Relaxed structures from a DFT study of S on P's site at the intrinsic stacking fault on (111) in AlP (F-43m)

They can include metastable forms, forms that only their symmetry keeps from distorting, and reference structures, such as a clean host or a free molecule. Many lattices were held, and may come from another functional. Learned potentials proposed many of the starting structures, and made any amorphous part.

A periodic cell with the fault and a point defect at one site (96 Al, 95 P and 1 S atoms, charge +1), relaxed in r2SCAN:
192
Lattice="11.6084 -6.7021 0 0 13.4042 0 0 0 25.2968" pbc="T T T"
P 5.807 -3.353 2.358
P 9.675 -3.351 2.358
P 0 0 2.358
P 3.87 -0.001 2.358
P 7.74 0 2.355
P 5.803 3.349 2.358
P 1.935 3.351 2.358
P 9.674 3.351 2.358
P 0.001 6.705 2.358
P 3.87 6.702 2.355
P 7.74 6.701 2.358
P 1.936 10.053 2.358
Al 7.742 -4.47 3.144
Al 1.935 -1.117 3.142
Al 5.806 -1.118 3.14
Al 9.675 -1.116 3.14
Al 0.001 2.234 3.142
Al 3.868 2.232 3.144
Al 7.739 2.233 3.14
Al 1.935 5.586 3.14
Al 5.804 5.584 3.14
Al 9.675 5.585 3.142
Al 0.001 8.939 3.144
Al 3.871 8.935 3.14
P 7.743 -4.47 5.523
P 1.936 -1.118 5.52
P 5.807 -1.118 5.514
P 9.674 -1.116 5.514
P 0.001 2.235 5.52
P 3.867 2.231 5.522
P 7.738 2.233 5.514
P 1.936 5.586 5.514
P 5.803 5.584 5.514
P 9.673 5.584 5.52
P 0.001 8.94 5.522
P 3.872 8.935 5.514
Al 9.679 -5.588 6.3
Al 3.874 -2.237 6.295
Al 7.741 -2.233 6.298
Al 1.931 1.114 6.3
Al 5.805 1.115 6.298
Al 9.673 1.118 6.298
Al 0.001 4.472 6.295
Al 3.869 4.468 6.298
Al 7.736 4.465 6.295
Al 1.937 7.82 6.298
Al 5.805 7.817 6.298
Al 0.001 11.175 6.3
P 9.671 -5.583 8.693
P 3.875 -2.237 8.67
P 7.739 -2.233 8.673
P 1.939 1.119 8.693
P 5.805 1.116 8.673
P 9.673 1.116 8.673
P 0.001 4.473 8.67
P 3.87 4.469 8.673
P 7.735 4.465 8.67
P 1.936 7.818 8.673
P 5.804 7.818 8.673
P 0 11.166 8.693
Al 0.001 0 9.407
Al 5.809 -3.354 9.465
Al 9.676 -3.338 9.46
Al 3.88 -0.009 9.46
Al 7.739 0 9.467
Al 5.801 3.348 9.465
Al 9.662 3.346 9.46
Al 1.933 3.364 9.46
Al 0 6.707 9.465
Al 3.87 6.702 9.467
Al 7.729 6.693 9.461
Al 1.947 10.048 9.46
P 5.809 -3.355 11.844
P 9.69 -3.354 11.841
S 0 -0.001 11.848
P 3.86 -0.014 11.841
P 7.739 -0.001 11.846
P 1.919 3.348 11.84
P 5.799 3.347 11.844
P 9.667 3.366 11.841
P 0 6.708 11.844
P 3.87 6.702 11.846
P 7.749 6.689 11.841
P 1.941 10.068 11.84
Al 7.74 -2.236 12.647
Al 5.802 1.117 12.647
Al 9.675 1.118 12.647
Al 3.869 4.466 12.647
Al 1.934 7.82 12.647
Al 5.806 7.819 12.647
Al 9.619 -5.554 12.664
Al 3.882 -2.242 12.657
Al 1.99 1.148 12.664
Al 0 4.483 12.657
Al 7.726 4.46 12.657
Al 0 11.106 12.665
P 9.683 -5.591 15.016
P 3.873 -2.237 15.024
P 7.741 -2.236 15.018
P 1.926 1.111 15.016
P 5.802 1.116 15.018
P 9.674 1.119 15.018
P 0 4.472 15.023
P 3.868 4.467 15.018
P 7.735 4.465 15.024
P 1.935 7.821 15.018
P 5.806 7.818 15.018
P 0 11.18 15.016
Al 5.809 -3.354 15.816
Al 9.676 -3.345 15.813
Al 0 0 15.83
Al 3.875 -0.005 15.813
Al 7.739 0 15.811
Al 5.799 3.348 15.816
Al 9.667 3.348 15.813
Al 1.933 3.357 15.813
Al 0 6.708 15.816
Al 3.87 6.702 15.811
Al 7.734 6.697 15.813
Al 1.941 10.051 15.813
P 5.804 -3.351 18.178
P 9.674 -3.354 18.175
P 0 0 18.185
P 3.867 0.001 18.175
P 7.739 0 18.175
P 1.935 3.348 18.175
P 5.805 3.351 18.178
P 9.677 3.352 18.176
P 0 6.702 18.178
P 3.87 6.702 18.175
P 7.741 6.703 18.175
P 1.932 10.054 18.176
Al 7.738 -4.468 18.971
Al 1.938 -1.119 18.973
Al 5.804 -1.116 18.968
Al 9.673 -1.118 18.968
Al 0 2.237 18.973
Al 3.871 2.234 18.971
Al 7.74 2.233 18.968
Al 1.936 5.584 18.968
Al 5.805 5.586 18.968
Al 9.671 5.583 18.973
Al 0 8.935 18.971
Al 3.869 8.935 18.968
P 7.74 -4.468 21.336
P 1.935 -1.117 21.338
P 5.804 -1.117 21.334
P 9.674 -1.118 21.334
P 0 2.234 21.338
P 3.87 2.234 21.336
P 7.74 2.234 21.334
P 1.935 5.584 21.334
P 5.805 5.586 21.334
P 9.674 5.585 21.338
P 0 8.936 21.337
P 3.869 8.936 21.334
Al 9.674 -5.585 22.127
Al 3.871 -2.235 22.127
Al 7.739 -2.234 22.125
Al 1.936 1.117 22.127
Al 5.805 1.117 22.125
Al 9.674 1.116 22.125
Al 0 4.469 22.126
Al 3.871 4.468 22.125
Al 7.738 4.467 22.126
Al 1.935 7.818 22.125
Al 5.804 7.819 22.125
Al 0 11.17 22.127
P 9.674 -5.585 24.496
P 3.871 -2.235 24.496
P 7.74 -2.234 24.494
P 1.935 1.117 24.496
P 5.805 1.117 24.494
P 9.674 1.117 24.494
P 0.001 4.469 24.496
P 3.87 4.468 24.494
P 7.739 4.467 24.496
P 1.935 7.819 24.494
P 5.805 7.819 24.494
P 0 11.17 24.496
Al 5.806 -3.352 25.282
Al 9.674 -3.351 25.282
Al 0.001 0 25.282
Al 3.87 0 25.282
Al 7.739 0 25.28
Al 1.935 3.351 25.282
Al 5.803 3.35 25.282
Al 9.674 3.351 25.282
Al 0.001 6.704 25.282
Al 3.87 6.702 25.28
Al 7.739 6.702 25.282
Al 1.935 10.053 25.282

A periodic cell with the fault and a point defect at one site (96 Al, 95 P and 1 S atoms, charge +1), relaxed in r2SCAN:
192
Lattice="11.6084 -6.7021 0 0 13.4042 0 0 0 25.2968" pbc="T T T"
P 5.804 -3.351 2.358
P 9.673 -3.351 2.356
P 0 0 2.357
P 3.869 0 2.357
P 7.739 -0.001 2.358
P 1.935 3.351 2.357
P 5.804 3.351 2.356
P 9.673 3.351 2.358
P 0 6.702 2.358
P 3.869 6.702 2.358
P 7.739 6.702 2.358
P 1.935 10.053 2.356
Al 7.739 -4.469 3.145
Al 1.935 -1.118 3.144
Al 5.804 -1.117 3.144
Al 9.674 -1.118 3.145
Al 0 2.234 3.144
Al 3.87 2.234 3.144
Al 7.738 2.234 3.145
Al 1.935 5.584 3.144
Al 5.804 5.584 3.145
Al 9.674 5.585 3.144
Al 0 8.936 3.145
Al 3.869 8.936 3.145
P 7.74 -4.469 5.518
P 1.935 -1.117 5.518
P 5.804 -1.117 5.517
P 9.675 -1.118 5.518
P 0 2.234 5.518
P 3.869 2.234 5.518
P 7.738 2.233 5.517
P 1.935 5.585 5.517
P 5.803 5.584 5.517
P 9.674 5.585 5.517
P 0 8.938 5.517
P 3.869 8.937 5.517
Al 9.675 -5.586 6.302
Al 3.87 -2.233 6.302
Al 7.739 -2.234 6.3
Al 1.935 1.117 6.299
Al 5.803 1.116 6.302
Al 9.674 1.117 6.3
Al 0.002 4.468 6.302
Al 3.868 4.468 6.302
Al 7.739 4.468 6.299
Al 1.935 7.819 6.299
Al 5.804 7.819 6.3
Al 0 11.172 6.302
P 9.676 -5.586 8.679
P 3.87 -2.232 8.679
P 7.738 -2.233 8.673
P 1.936 1.117 8.679
P 5.803 1.116 8.679
P 9.674 1.117 8.674
P 0.002 4.467 8.679
P 3.868 4.467 8.679
P 7.741 4.469 8.673
P 1.935 7.818 8.673
P 5.805 7.819 8.674
P 0.001 11.172 8.679
Al 5.805 -3.352 9.463
Al 9.672 -3.35 9.461
Al 0.003 0.001 9.466
Al 3.868 0.001 9.466
Al 7.74 0 9.463
Al 1.935 3.349 9.466
Al 5.807 3.352 9.461
Al 9.674 3.35 9.463
Al 0 6.703 9.463
Al 3.87 6.703 9.462
Al 7.739 6.702 9.463
Al 1.935 10.05 9.461
P 5.805 -3.351 11.845
P 9.67 -3.348 11.843
P 7.741 0 11.845
P 5.81 3.354 11.843
P 9.674 3.351 11.845
P 0.001 6.703 11.845
P 3.87 6.703 11.845
P 7.739 6.702 11.845
P 1.935 10.048 11.843
P 3.875 -0.002 11.865
P 1.935 3.356 11.866
P 11.605 6.7 11.865
Al 9.664 -5.577 12.63
Al 7.736 -2.232 12.637
Al 11.596 -2.229 12.631
Al 1.936 1.117 12.573
Al 5.816 1.125 12.63
Al 9.675 1.117 12.635
Al 3.883 4.474 12.63
Al 7.743 4.47 12.637
Al 1.935 7.815 12.637
Al 5.805 7.819 12.635
Al 0.002 11.157 12.63
Al 3.868 11.157 12.631
P 9.683 -5.572 15.011
P 7.735 -2.231 15.016
P 11.603 -2.249 15.011
S 1.936 1.117 15.015
P 5.796 1.13 15.011
P 9.674 1.117 15.014
P 3.877 4.454 15.011
P 7.745 4.471 15.015
P 1.935 7.814 15.015
P 5.804 7.819 15.014
P 0.016 11.172 15.011
P 3.854 11.172 15.011
Al 5.804 -3.35 15.811
Al 9.662 -3.344 15.823
Al 3.924 -0.031 15.827
Al 7.739 0 15.811
Al 1.936 3.415 15.828
Al 5.818 3.359 15.823
Al 9.675 3.352 15.811
Al 0.001 6.701 15.811
Al 3.87 6.701 15.811
Al 7.74 6.703 15.811
Al 11.553 6.67 15.828
Al 1.935 10.039 15.823
P 9.668 -3.348 18.183
P 0.014 0.008 18.172
P 3.855 0.008 18.172
P 7.737 0.004 18.175
P 11.607 -0.004 18.175
P 1.935 3.335 18.172
P 5.81 3.354 18.183
P 9.679 3.352 18.175
P 3.872 6.698 18.175
P 7.742 6.706 18.175
P 1.935 10.047 18.182
P 5.8 10.054 18.175
Al 11.597 -4.461 18.978
Al 5.806 -1.118 18.965
Al 9.67 -1.113 18.975
Al 3.881 2.241 18.978
Al 7.745 2.236 18.975
Al 1.935 5.587 18.965
Al 5.808 5.589 18.975
Al 9.672 5.584 18.965
Al -0.001 8.931 18.975
Al 3.871 8.931 18.975
Al 7.734 8.938 18.975
Al 1.935 12.274 18.978
P 7.737 -4.467 21.338
P 1.935 -1.117 21.337
P 5.799 -1.114 21.33
P 9.671 -1.116 21.338
P 0 2.234 21.337
P 3.869 2.234 21.338
P 7.741 2.235 21.338
P 1.935 5.579 21.329
P 5.806 5.587 21.338
P 9.679 5.588 21.33
P 0 8.934 21.338
P 3.869 8.933 21.338
Al 9.672 -5.584 22.129
Al 7.735 -2.232 22.127
Al 11.607 -2.233 22.129
Al 1.935 1.117 22.13
Al 5.806 1.118 22.129
Al 9.674 1.117 22.133
Al 3.871 4.469 22.129
Al 7.743 4.47 22.127
Al 1.935 7.815 22.126
Al 5.804 7.819 22.133
Al 0 11.168 22.129
Al 3.87 11.168 22.129
P 9.673 -5.585 24.494
P 3.869 -2.234 24.495
P 7.737 -2.233 24.493
P 1.935 1.117 24.495
P 5.804 1.117 24.495
P 9.673 1.117 24.498
P 0 4.468 24.495
P 3.869 4.468 24.494
P 7.741 4.469 24.493
P 1.935 7.816 24.493
P 5.804 7.819 24.498
P 0 11.17 24.494
Al 5.804 -3.351 25.286
Al 9.672 -3.351 25.283
Al 0 0 25.284
Al 3.87 0 25.285
Al 7.738 0 25.286
Al 1.935 3.351 25.285
Al 5.806 3.352 25.283
Al 9.674 3.351 25.286
Al 0 6.702 25.286
Al 3.869 6.701 25.286
Al 7.739 6.702 25.286
Al 1.935 10.051 25.283

A periodic cell with the fault and a point defect at one site (96 Al, 95 P and 1 S atoms, charge +1), relaxed in r2SCAN:
192
Lattice="11.6084 -6.7021 0 0 13.4042 0 0 0 25.2968" pbc="T T T"
P 5.808 -3.352 2.354
P 9.679 -3.353 2.362
P 0.001 0 2.36
P 3.873 0 2.36
P 7.743 -0.001 2.354
P 5.803 3.35 2.363
P 1.937 3.352 2.36
P 9.674 3.35 2.354
P 0.002 6.704 2.354
P 3.872 6.704 2.354
P 7.739 6.702 2.354
P 1.937 10.057 2.362
Al 7.741 -4.47 3.139
Al 1.937 -1.112 3.14
Al 5.81 -1.119 3.136
Al 9.677 -1.116 3.139
Al 0.006 2.232 3.14
Al 3.868 2.232 3.14
Al 7.741 2.232 3.139
Al 1.937 5.59 3.136
Al 5.805 5.586 3.139
Al 9.672 5.583 3.136
Al 0 8.937 3.139
Al 3.873 8.938 3.139
P 7.74 -4.47 5.514
P 11.607 -4.467 5.532
P 5.81 -1.12 5.512
P 9.675 -1.117 5.514
P 3.873 2.235 5.532
P 7.741 2.232 5.514
P 1.936 5.59 5.512
P 5.805 5.585 5.514
P 9.67 5.582 5.511
P 0 8.936 5.514
P 3.871 8.936 5.514
P 1.936 12.283 5.532
Al 1.936 1.116 6.24
Al 3.882 -2.239 6.296
Al 7.744 -2.237 6.301
Al 5.815 1.108 6.295
Al 9.675 1.116 6.302
Al 0.003 4.48 6.295
Al 3.868 4.48 6.296
Al 7.736 4.465 6.301
Al 11.597 4.463 6.296
Al 1.936 7.823 6.301
Al 5.805 7.819 6.302
Al 9.666 7.81 6.296
P 9.683 -5.577 8.669
P 7.736 -2.234 8.672
P 11.605 -2.249 8.669
S 1.935 1.116 8.678
P 5.794 1.125 8.669
P 9.673 1.116 8.674
P 3.872 4.454 8.669
P 7.741 4.468 8.672
P 1.934 7.815 8.672
P 5.804 7.818 8.674
P 0.012 11.173 8.669
P 3.856 11.173 8.669
Al 5.805 -3.351 9.477
Al 9.663 -3.347 9.483
Al 3.924 -0.033 9.498
Al 7.738 -0.003 9.478
Al 1.935 3.412 9.498
Al 5.814 3.355 9.484
Al 9.672 3.351 9.477
Al 0.001 6.701 9.477
Al 3.867 6.701 9.477
Al 7.739 6.699 9.477
Al 11.554 6.67 9.498
Al 1.934 10.041 9.484
P 0.007 0.004 11.847
P 3.859 0.004 11.848
P 7.736 0 11.848
P 11.607 -0.003 11.847
P 1.933 3.339 11.848
P 9.674 3.351 11.847
P 3.868 6.699 11.847
P 7.739 6.702 11.847
P 5.801 10.053 11.847
P 9.669 -3.35 11.85
P 5.806 3.352 11.851
P 1.933 10.048 11.85
Al 9.666 -5.581 12.648
Al 11.6 -2.233 12.648
Al 5.808 1.121 12.649
Al 9.672 1.116 12.648
Al 3.875 4.469 12.649
Al 5.803 7.818 12.648
Al 0 11.162 12.649
Al 3.866 11.162 12.648
Al 7.733 -2.233 12.651
Al 1.933 1.116 12.667
Al 7.741 4.469 12.651
Al 1.933 7.813 12.651
P 3.868 -2.232 15.018
P 7.738 -2.234 15.02
P 1.933 1.117 15.028
P 5.801 1.115 15.018
P 9.672 1.117 15.018
P 0 4.467 15.018
P 3.866 4.467 15.018
P 7.737 4.468 15.02
P 11.606 4.47 15.018
P 1.933 7.82 15.02
P 5.803 7.819 15.018
P 9.674 7.818 15.018
Al 5.803 -3.351 15.811
Al 9.673 -3.352 15.81
Al 3.871 -0.002 15.817
Al 7.738 0 15.811
Al 11.607 0.001 15.811
Al 1.933 3.354 15.817
Al 5.802 3.351 15.81
Al 9.671 3.351 15.811
Al 3.868 6.703 15.811
Al 7.737 6.702 15.811
Al 11.604 6.7 15.816
Al 1.933 10.054 15.81
P 9.674 -3.35 18.175
P 5.803 -3.35 18.176
P -0.001 0.001 18.18
P 3.869 0.001 18.181
P 7.738 0.001 18.176
P 1.934 3.353 18.18
P 5.803 3.352 18.176
P 9.673 3.352 18.176
P -0.001 6.703 18.176
P 3.869 6.703 18.176
P 7.739 6.703 18.176
P 1.934 10.055 18.175
Al 7.739 -4.467 18.965
Al 11.607 -4.467 18.969
Al 1.934 -1.117 18.969
Al 5.805 -1.117 18.968
Al 9.673 -1.116 18.965
Al 3.87 2.236 18.969
Al 7.738 2.235 18.965
Al 1.934 5.588 18.968
Al 5.804 5.586 18.965
Al 9.672 5.586 18.968
Al 0 8.937 18.965
Al 3.869 8.937 18.965
P 7.741 -4.467 21.334
P 1.936 -1.115 21.337
P 5.806 -1.116 21.338
P 9.675 -1.116 21.334
P 0.001 2.236 21.337
P 3.87 2.236 21.337
P 7.739 2.235 21.334
P 1.936 5.588 21.338
P 5.805 5.587 21.334
P 9.673 5.586 21.337
P 0.001 8.939 21.334
P 3.87 8.938 21.334
Al 9.675 -5.584 22.123
Al 3.871 -2.233 22.123
Al 7.741 -2.233 22.123
Al 1.936 1.119 22.123
Al 5.805 1.119 22.123
Al 9.675 1.119 22.12
Al 0.001 4.47 22.123
Al 3.871 4.47 22.123
Al 7.738 4.469 22.123
Al 1.936 7.823 22.123
Al 5.805 7.821 22.12
Al 0.001 11.172 22.123
P 9.676 -5.584 24.495
P 3.872 -2.232 24.495
P 7.744 -2.234 24.495
P 1.937 1.118 24.496
P 5.806 1.118 24.496
P 9.676 1.118 24.492
P 0.003 4.47 24.496
P 3.871 4.47 24.496
P 7.738 4.468 24.495
P 1.937 7.823 24.495
P 5.806 7.82 24.491
P 0.001 11.172 24.495
Al 5.808 -3.35 25.277
Al 9.678 -3.351 25.281
Al 0.002 0.001 25.279
Al 3.872 0.001 25.279
Al 7.742 0.001 25.277
Al 1.937 3.352 25.279
Al 5.804 3.351 25.281
Al 9.674 3.352 25.277
Al 0.002 6.705 25.277
Al 3.872 6.705 25.277
Al 7.74 6.703 25.277
Al 1.937 10.058 25.281

A periodic cell with the fault and a point defect at one site (96 Al, 95 P and 1 S atoms, charge +1), relaxed in r2SCAN:
192
Lattice="11.6084 -6.7021 0 0 13.4042 0 0 0 25.2968" pbc="T T T"
P 5.802 -3.35 2.357
P 9.673 -3.352 2.358
P 0 0 2.359
P 3.869 0 2.358
P 7.739 0 2.361
P 1.935 3.35 2.358
P 5.806 3.352 2.356
P 9.674 3.351 2.358
P 0 6.699 2.356
P 3.869 6.702 2.361
P 7.739 6.702 2.358
P 1.935 10.053 2.358
Al 7.737 -4.468 3.147
Al 1.935 -1.118 3.148
Al 5.804 -1.117 3.149
Al 9.674 -1.118 3.149
Al 0 2.234 3.148
Al 3.871 2.234 3.146
Al 7.739 2.234 3.149
Al 1.935 5.584 3.149
Al 5.804 5.585 3.149
Al 9.673 5.584 3.148
Al 0 8.934 3.146
Al 3.869 8.936 3.149
P 7.74 -4.468 5.516
P 1.936 -1.117 5.518
P 5.805 -1.117 5.518
P 9.675 -1.118 5.518
P 0.001 2.234 5.517
P 3.871 2.234 5.516
P 7.74 2.234 5.518
P 1.935 5.585 5.518
P 5.806 5.585 5.518
P 9.675 5.585 5.517
P 0.001 8.936 5.516
P 3.87 8.936 5.519
Al 9.674 -5.585 6.304
Al 3.87 -2.234 6.306
Al 7.74 -2.235 6.304
Al 1.936 1.117 6.303
Al 5.805 1.117 6.304
Al 9.675 1.117 6.304
Al 0.001 4.467 6.305
Al 3.87 4.468 6.304
Al 7.74 4.468 6.306
Al 1.936 7.819 6.304
Al 5.805 7.819 6.304
Al 0.001 11.17 6.303
P 9.676 -5.585 8.676
P 3.87 -2.234 8.678
P 7.741 -2.234 8.676
P 1.937 1.117 8.676
P 5.805 1.117 8.676
P 9.675 1.118 8.676
P 0.002 4.467 8.678
P 3.87 4.468 8.676
P 7.742 4.469 8.678
P 1.937 7.82 8.676
P 5.807 7.819 8.676
P 0.002 11.17 8.676
Al 5.806 -3.351 9.465
Al 9.675 -3.352 9.468
Al 0.002 0 9.464
Al 3.871 0.001 9.467
Al 7.741 0 9.465
Al 1.937 3.35 9.467
Al 5.806 3.351 9.465
Al 9.677 3.351 9.468
Al 0.002 6.702 9.465
Al 3.871 6.702 9.465
Al 7.742 6.703 9.468
Al 1.936 10.053 9.468
P 5.807 -3.351 11.846
P 7.741 0 11.846
P 5.806 3.351 11.846
P 0.002 6.703 11.846
P 3.871 6.702 11.846
P 9.676 -3.353 11.851
P 0.002 0 11.85
P 3.87 0.001 11.851
P 1.937 3.349 11.851
P 9.677 3.352 11.851
P 7.743 6.703 11.851
P 1.935 10.054 11.851
Al 9.678 -5.586 12.636
Al 3.873 -2.235 12.631
Al 7.74 -2.233 12.633
Al 1.934 1.116 12.635
Al 5.807 1.117 12.633
Al 9.675 1.116 12.633
Al 0.002 4.47 12.631
Al 3.872 4.469 12.633
Al 7.739 4.467 12.631
Al 1.937 7.818 12.633
Al 5.805 7.819 12.633
Al 0.002 11.173 12.636
P 9.671 -5.583 15.034
P 3.875 -2.237 15.014
P 7.74 -2.233 15.016
P 1.94 1.119 15.033
P 5.806 1.117 15.016
P 9.675 1.117 15.015
P 0.001 4.474 15.014
P 3.871 4.469 15.015
P 7.736 4.466 15.014
P 1.936 7.819 15.016
P 5.805 7.819 15.016
P 0.001 11.166 15.034
Al 0.001 0.001 15.736
Al 5.809 -3.353 15.802
Al 9.677 -3.338 15.794
Al 3.881 -0.008 15.794
Al 7.74 0 15.801
Al 5.802 3.349 15.801
Al 9.663 3.347 15.795
Al 1.934 3.364 15.794
Al 0.001 6.707 15.801
Al 3.871 6.702 15.801
Al 7.73 6.694 15.794
Al 1.948 10.049 15.794
P 9.67 -3.364 18.168
P 5.801 -3.35 18.173
S 0 0 18.174
P 3.861 0.01 18.168
P 7.739 0 18.172
P 1.939 3.338 18.168
P 5.807 3.353 18.173
P 9.687 3.354 18.169
P 0 6.699 18.173
P 3.869 6.702 18.172
P 7.748 6.712 18.168
P 1.922 10.056 18.168
Al 7.729 -4.462 18.979
Al 1.989 -1.148 18.99
Al 5.804 -1.118 18.971
Al 9.675 -1.117 18.971
Al 3.879 2.24 18.979
Al 7.739 2.235 18.971
Al 0.001 2.297 18.99
Al 1.934 5.585 18.971
Al 5.805 5.584 18.971
Al 9.62 5.553 18.99
Al 0 8.925 18.979
Al 3.87 8.937 18.971
P 7.733 -4.465 21.341
P 1.92 -1.109 21.334
P 5.801 -1.114 21.335
P 9.671 -1.121 21.335
P -0.001 2.217 21.334
P 3.874 2.237 21.34
P 7.743 2.234 21.335
P 1.936 5.58 21.335
P 5.806 5.588 21.335
P 9.687 5.593 21.335
P 0 8.93 21.34
P 3.864 8.936 21.335
Al 9.661 -5.579 22.139
Al 3.871 -2.236 22.126
Al 7.735 -2.231 22.134
Al 1.946 1.123 22.138
Al 5.808 1.118 22.134
Al 9.672 1.112 22.134
Al -0.001 4.47 22.125
Al 3.873 4.471 22.134
Al 7.736 4.467 22.126
Al 1.935 7.814 22.134
Al 5.799 7.82 22.134
Al 0 11.156 22.138
P 9.673 -5.586 24.499
P 3.864 -2.232 24.49
P 7.736 -2.233 24.497
P 1.934 1.117 24.498
P 5.806 1.118 24.497
P 9.673 1.114 24.497
P -0.001 4.462 24.49
P 3.871 4.469 24.497
P 7.743 4.47 24.49
P 1.934 7.816 24.497
P 5.801 7.82 24.497
P -0.001 11.17 24.498
Al 5.8 -3.35 25.287
Al 9.671 -3.35 25.289
Al -0.001 0 25.29
Al 3.871 0 25.289
Al 7.738 0 25.292
Al 9.673 3.348 25.289
Al 1.936 3.352 25.289
Al 5.807 3.352 25.286
Al -0.001 6.698 25.286
Al 3.869 6.702 25.292
Al 7.736 6.702 25.289
Al 1.935 10.05 25.289

A periodic cell with the fault and a point defect at one site (96 Al, 95 P and 1 S atoms, charge +1), relaxed in r2SCAN:
192
Lattice="11.6084 -6.7021 0 0 13.4042 0 0 0 25.2968" pbc="T T T"
P 3.86 0.011 2.35
P 1.939 3.339 2.35
P 9.687 3.355 2.35
P 1.921 10.057 2.35
P 9.67 -3.363 2.35
P 5.801 -3.348 2.354
S 0 0 2.359
P 7.739 0.001 2.355
P 5.807 3.354 2.354
P 0 6.699 2.355
P 3.869 6.703 2.355
P 7.748 6.713 2.35
Al 7.729 -4.461 3.16
Al 1.989 -1.148 3.171
Al 5.803 -1.117 3.153
Al 9.675 -1.116 3.153
Al 3.88 2.241 3.16
Al 7.738 2.236 3.153
Al 0 2.299 3.173
Al 1.934 5.586 3.153
Al 5.805 5.585 3.153
Al 9.618 5.554 3.173
Al 0 8.926 3.16
Al 3.87 8.938 3.153
P 7.734 -4.465 5.521
P 1.921 -1.108 5.515
P 5.802 -1.113 5.516
P 9.672 -1.12 5.517
P 0 2.218 5.517
P 3.875 2.238 5.521
P 7.743 2.235 5.516
P 1.936 5.582 5.517
P 5.807 5.589 5.516
P 9.688 5.594 5.516
P 0 8.931 5.521
P 3.865 8.937 5.516
Al 9.662 -5.578 6.319
Al 3.872 -2.235 6.307
Al 7.735 -2.23 6.315
Al 1.947 1.124 6.319
Al 5.809 1.119 6.315
Al 9.673 1.113 6.315
Al 0 4.471 6.308
Al 3.873 4.472 6.315
Al 7.737 4.468 6.308
Al 1.936 7.815 6.315
Al 5.8 7.821 6.315
Al 0 11.157 6.319
P 9.674 -5.585 8.678
P 3.865 -2.231 8.671
P 7.737 -2.233 8.677
P 1.935 1.117 8.678
P 5.806 1.118 8.677
P 9.674 1.115 8.677
P 0 4.462 8.672
P 3.872 4.469 8.677
P 7.744 4.471 8.672
P 1.935 7.817 8.677
P 5.803 7.821 8.677
P 0 11.17 8.678
Al 5.801 -3.349 9.473
Al 9.672 -3.35 9.476
Al 0 0 9.476
Al 3.872 0.001 9.476
Al 7.739 0 9.477
Al 9.674 3.349 9.476
Al 1.937 3.353 9.476
Al 5.807 3.353 9.473
Al 0 6.699 9.473
Al 3.87 6.702 9.477
Al 7.737 6.703 9.476
Al 1.935 10.051 9.476
P 9.674 -3.351 11.848
P 5.803 -3.35 11.846
P 0 0 11.848
P 3.87 0 11.848
P 7.739 0 11.849
P 1.935 3.351 11.848
P 5.806 3.352 11.846
P 9.674 3.351 11.848
P 0 6.7 11.846
P 3.87 6.702 11.849
P 7.739 6.702 11.848
P 1.935 10.053 11.848
Al 9.674 -5.585 12.643
Al 3.869 -2.233 12.644
Al 7.738 -2.234 12.642
Al 1.935 1.117 12.643
Al 5.805 1.118 12.642
Al 9.675 1.117 12.642
Al 0 4.468 12.644
Al 3.871 4.468 12.642
Al 7.74 4.469 12.644
Al 1.934 7.819 12.642
Al 5.804 7.82 12.642
Al 0 11.17 12.643
P 9.674 -5.584 15.019
P 3.87 -2.233 15.02
P 7.739 -2.234 15.018
P 1.935 1.118 15.019
P 5.804 1.118 15.018
P 9.674 1.118 15.018
P 0 4.469 15.02
P 3.87 4.469 15.018
P 7.739 4.469 15.02
P 1.934 7.82 15.018
P 5.805 7.82 15.018
P 0 11.171 15.018
Al 5.805 -3.351 15.805
Al 9.674 -3.35 15.805
Al 0 0.001 15.804
Al 3.87 0.001 15.805
Al 7.739 0.001 15.802
Al 1.935 3.352 15.805
Al 5.803 3.352 15.805
Al 9.674 3.352 15.804
Al 0 6.704 15.805
Al 3.87 6.703 15.802
Al 7.739 6.703 15.805
Al 1.935 10.054 15.804
P 5.806 -3.351 18.178
P 9.674 -3.35 18.177
P 0 0.002 18.176
P 3.869 0.001 18.177
P 7.739 0.002 18.173
P 1.934 3.353 18.177
P 5.802 3.352 18.177
P 9.673 3.353 18.177
P 0 6.706 18.178
P 3.869 6.704 18.173
P 7.739 6.704 18.177
P 1.935 10.055 18.177
Al 7.741 -4.468 18.963
Al 1.934 -1.115 18.96
Al 5.805 -1.116 18.958
Al 9.673 -1.115 18.958
Al 0 2.235 18.96
Al 3.867 2.234 18.963
Al 7.738 2.235 18.958
Al 1.935 5.588 18.958
Al 5.803 5.586 18.958
Al 9.674 5.587 18.96
Al 0 8.94 18.963
Al 3.87 8.937 18.958
P 7.742 -4.468 21.341
P 1.935 -1.116 21.337
P 5.805 -1.115 21.333
P 9.673 -1.114 21.333
P 0 2.237 21.337
P 3.866 2.234 21.341
P 7.738 2.235 21.333
P 1.935 5.588 21.333
P 5.803 5.587 21.333
P 9.672 5.586 21.337
P 0 8.942 21.341
P 3.87 8.937 21.333
Al 9.678 -5.586 22.118
Al 3.873 -2.234 22.113
Al 7.74 -2.231 22.117
Al 1.93 1.116 22.118
Al 5.804 1.118 22.117
Al 9.672 1.119 22.117
Al 0 4.474 22.114
Al 3.868 4.471 22.117
Al 7.735 4.468 22.114
Al 1.936 7.821 22.117
Al 5.804 7.82 22.117
Al 0 11.177 22.118
P 9.671 -5.582 24.511
P 3.874 -2.235 24.489
P 7.739 -2.232 24.493
P 1.937 1.12 24.51
P 5.805 1.118 24.492
P 9.673 1.119 24.492
P 0 4.475 24.49
P 3.869 4.47 24.492
P 7.734 4.467 24.49
P 1.935 7.82 24.492
P 5.803 7.82 24.493
P 0 11.168 24.51
Al 0 0.001 25.22
Al 5.808 -3.352 25.279
Al 9.676 -3.337 25.273
Al 3.879 -0.006 25.273
Al 7.739 0.002 25.28
Al 9.662 3.349 25.273
Al 1.932 3.365 25.273
Al 5.8 3.35 25.279
Al 0 6.708 25.28
Al 3.869 6.704 25.28
Al 7.729 6.696 25.273
Al 1.946 10.05 25.273
